Relaxed structures: P63/mmc WSe2(0001) on P-3m1 Mg3Sb2(0001)

7 cells of WSe2(0001) on 4 of Mg3Sb2(0001), with [1-540] along [11-20]; the film is strained by +4.5% and +4.5% in the plane and −1.9% along its normal. The learned potential PET-MAD placed the film on the substrate, for up to three pairs of terminations. DFT then relaxed up to 6 Å on each side of the interface, with the rest of the substrate held and the rest of the film rigid, and the same atoms of each slab alone.

The interface (48 Mg, 32 Sb, 56 Se and 28 W atoms), relaxed in r2SCAN+rVV10:
164
Lattice="9.1181 0 0 -4.5591 7.8965 0 0 0 67.2" pbc="T T F"
Mg 2.277 1.322 7.564
Mg 6.837 1.322 7.564
Mg -0.002 5.27 7.564
Mg 4.557 5.27 7.564
Sb -0.002 2.638 8.275
Sb 4.557 2.638 8.275
Sb -2.281 6.586 8.275
Sb 2.278 6.586 8.275
Mg 0.008 0.003 10.012
Mg 4.567 0.003 10.012
Mg -2.272 3.952 10.012
Mg 2.287 3.952 10.012
Sb 2.28 1.315 11.6
Sb 6.839 1.315 11.6
Sb 0.001 5.263 11.6
Sb 4.56 5.263 11.6
Mg 0 2.632 12.606
Mg 4.559 2.632 12.606
Mg -2.28 6.58 12.606
Mg 2.279 6.58 12.606
Mg 2.28 1.316 14.524
Mg 6.839 1.316 14.524
Mg 0 5.264 14.524
Mg 4.559 5.264 14.524
Sb 0 2.632 15.529
Sb 4.559 2.632 15.529
Sb -2.28 6.58 15.529
Sb 2.279 6.58 15.529
Mg 0 0 17.166
Mg 4.559 0 17.166
Mg -2.279 3.948 17.166
Mg 2.28 3.948 17.166
Sb 2.28 1.316 18.804
Sb 6.839 1.316 18.804
Sb 0 5.264 18.804
Sb 4.559 5.264 18.804
Mg 0 2.632 19.809
Mg 4.559 2.632 19.809
Mg -2.28 6.58 19.809
Mg 2.279 6.58 19.809
Mg 2.28 1.316 21.727
Mg 6.839 1.316 21.727
Mg 0 5.264 21.727
Mg 4.559 5.264 21.727
Sb 0 2.632 22.732
Sb 4.559 2.632 22.732
Sb -2.28 6.58 22.732
Sb 2.279 6.58 22.732
Mg 0 0 24.37
Mg 4.559 0 24.37
Mg -2.279 3.948 24.37
Mg 2.28 3.948 24.37
Sb 2.28 1.316 26.007
Sb 6.839 1.316 26.007
Sb 0 5.264 26.007
Sb 4.559 5.264 26.007
Mg 0 2.632 27.012
Mg 4.559 2.632 27.012
Mg -2.28 6.58 27.012
Mg 2.279 6.58 27.012
Mg 2.28 1.316 28.93
Mg 6.839 1.316 28.93
Mg 0 5.264 28.93
Mg 4.559 5.264 28.93
Sb -0.006 2.636 29.912
Sb 4.555 2.633 29.904
Sb -2.282 6.582 29.914
Sb 2.277 6.58 29.917
Mg 2.304 3.943 31.586
Mg 6.849 3.92 31.586
Mg -4.551 7.893 31.574
Mg -0.007 7.893 31.587
Sb 6.792 1.256 33.216
Sb 2.277 1.367 33.199
Sb 4.67 5.23 33.226
Sb 0.027 5.23 33.267
Mg -0.064 2.563 34.116
Mg 2.377 6.517 34.085
Mg -2.233 6.655 34.115
Mg 4.554 2.624 34.178
Se 5.344 0.724 36.881
Se -0.479 1.887 36.88
Se 2.77 3.009 36.875
Se 6.032 4.107 36.877
Se 0.157 5.248 36.915
Se 3.374 6.384 36.876
Se -2.441 7.467 36.879
W 7.304 0.372 38.486
W 1.478 1.487 38.48
W 4.717 2.613 38.499
W -1.14 3.755 38.514
W 2.099 4.872 38.514
W 5.352 5.98 38.484
W -0.491 7.112 38.517
Se 5.365 0.739 40.117
Se -0.482 1.858 40.094
Se 2.764 2.985 40.11
Se 6.011 4.12 40.114
Se 0.157 5.245 40.145
Se 3.406 6.389 40.099
Se -2.464 7.493 40.095
Se 7.321 0.358 43.33
Se 1.459 1.486 43.33
Se 4.716 2.614 43.33
Se -1.146 3.742 43.33
Se 2.111 4.87 43.33
Se 5.367 5.998 43.33
Se -0.494 7.126 43.33
W 5.367 0.735 44.948
W -0.494 1.863 44.948
W 2.762 2.991 44.948
W 6.019 4.119 44.948
W 0.157 5.247 44.948
W 3.414 6.375 44.948
W -2.448 7.503 44.948
Se 7.321 0.358 46.566
Se 1.46 1.486 46.566
Se 4.716 2.614 46.566
Se -1.146 3.742 46.566
Se 2.111 4.87 46.566
Se 5.367 5.998 46.566
Se -0.494 7.126 46.566
Se 5.366 0.735 49.746
Se -0.496 1.863 49.746
Se 2.761 2.991 49.746
Se 6.017 4.119 49.746
Se 0.156 5.247 49.746
Se 3.412 6.375 49.746
Se -2.45 7.503 49.746
W 7.321 0.359 51.364
W 1.459 1.487 51.364
W 4.715 2.615 51.364
W -1.146 3.743 51.364
W 2.11 4.871 51.364
W 5.367 5.999 51.364
W -0.495 7.127 51.364
Se 5.366 0.734 52.983
Se -0.496 1.862 52.983
Se 2.761 2.99 52.983
Se 6.017 4.118 52.983
Se 0.156 5.246 52.983
Se 3.412 6.374 52.983
Se -2.45 7.502 52.983
Se 7.332 0.355 56.331
Se 1.471 1.483 56.331
Se 4.727 2.611 56.331
Se -1.134 3.739 56.331
Se 2.122 4.867 56.331
Se 5.379 5.995 56.331
Se -0.483 7.123 56.331
W 5.377 0.73 57.944
W -0.484 1.858 57.944
W 2.772 2.986 57.944
W 6.029 4.114 57.944
W 0.167 5.242 57.944
W 3.423 6.371 57.944
W -2.438 7.499 57.944
Se 7.333 0.353 59.561
Se 1.472 1.482 59.561
Se 4.728 2.61 59.561
Se -1.133 3.738 59.561
Se 2.123 4.866 59.561
Se 5.379 5.994 59.561
Se -0.482 7.122 59.561

The strained slab of P63/mmc WSe2(0001) alone (56 Se and 28 W atoms), relaxed in r2SCAN+rVV10:
84
Lattice="9.1181 0 0 -4.5591 7.8965 0 0 0 35.84" pbc="T T F"
Se 5.371 0.729 6.552
Se -0.49 1.857 6.552
Se 2.766 2.985 6.552
Se 6.023 4.113 6.552
Se 0.161 5.242 6.552
Se 3.417 6.37 6.552
Se -2.444 7.498 6.552
W 7.325 0.353 8.168
W 1.463 1.481 8.168
W 4.719 2.609 8.168
W -1.142 3.738 8.168
W 2.114 4.866 8.168
W 5.371 5.994 8.168
W -0.491 7.122 8.168
Se 5.371 0.729 9.785
Se -0.49 1.857 9.785
Se 2.766 2.985 9.785
Se 6.023 4.113 9.785
Se 0.161 5.241 9.785
Se 3.417 6.369 9.785
Se -2.444 7.497 9.785
Se 7.326 0.337 13.095
Se 1.464 1.465 13.095
Se 4.72 2.593 13.095
Se -1.141 3.721 13.095
Se 2.115 4.849 13.095
Se 5.372 5.977 13.095
Se -0.49 7.105 13.095
W 5.372 0.713 14.714
W -0.49 1.841 14.714
W 2.767 2.969 14.714
W 6.023 4.098 14.714
W 0.162 5.226 14.714
W 3.418 6.354 14.714
W -2.443 7.482 14.714
Se 7.326 0.337 16.332
Se 1.464 1.465 16.332
Se 4.721 2.593 16.332
Se -1.141 3.721 16.332
Se 2.115 4.849 16.332
Se 5.372 5.977 16.332
Se -0.49 7.105 16.332
Se 5.371 0.714 19.512
Se -0.491 1.842 19.512
Se 2.765 2.97 19.512
Se 6.022 4.098 19.512
Se 0.16 5.226 19.512
Se 3.417 6.354 19.512
Se -2.445 7.482 19.512
W 7.325 0.338 21.13
W 1.464 1.466 21.13
W 4.72 2.594 21.13
W -1.142 3.722 21.13
W 2.115 4.85 21.13
W 5.371 5.978 21.13
W -0.49 7.106 21.13
Se 5.37 0.713 22.748
Se -0.491 1.841 22.748
Se 2.765 2.969 22.748
Se 6.022 4.097 22.748
Se 0.16 5.225 22.748
Se 3.417 6.353 22.748
Se -2.445 7.481 22.748
Se 7.337 0.334 26.096
Se 1.475 1.462 26.096
Se 4.732 2.59 26.096
Se -1.13 3.718 26.096
Se 2.127 4.846 26.096
Se 5.383 5.974 26.096
Se -0.479 7.102 26.096
W 5.382 0.709 27.709
W -0.48 1.837 27.709
W 2.776 2.965 27.709
W 6.033 4.093 27.709
W 0.171 5.221 27.709
W 3.428 6.349 27.709
W -2.434 7.478 27.709
Se 7.338 0.332 29.326
Se 1.476 1.46 29.326
Se 4.733 2.589 29.326
Se -1.129 3.717 29.326
Se 2.127 4.845 29.326
Se 5.384 5.973 29.326
Se -0.478 7.101 29.326
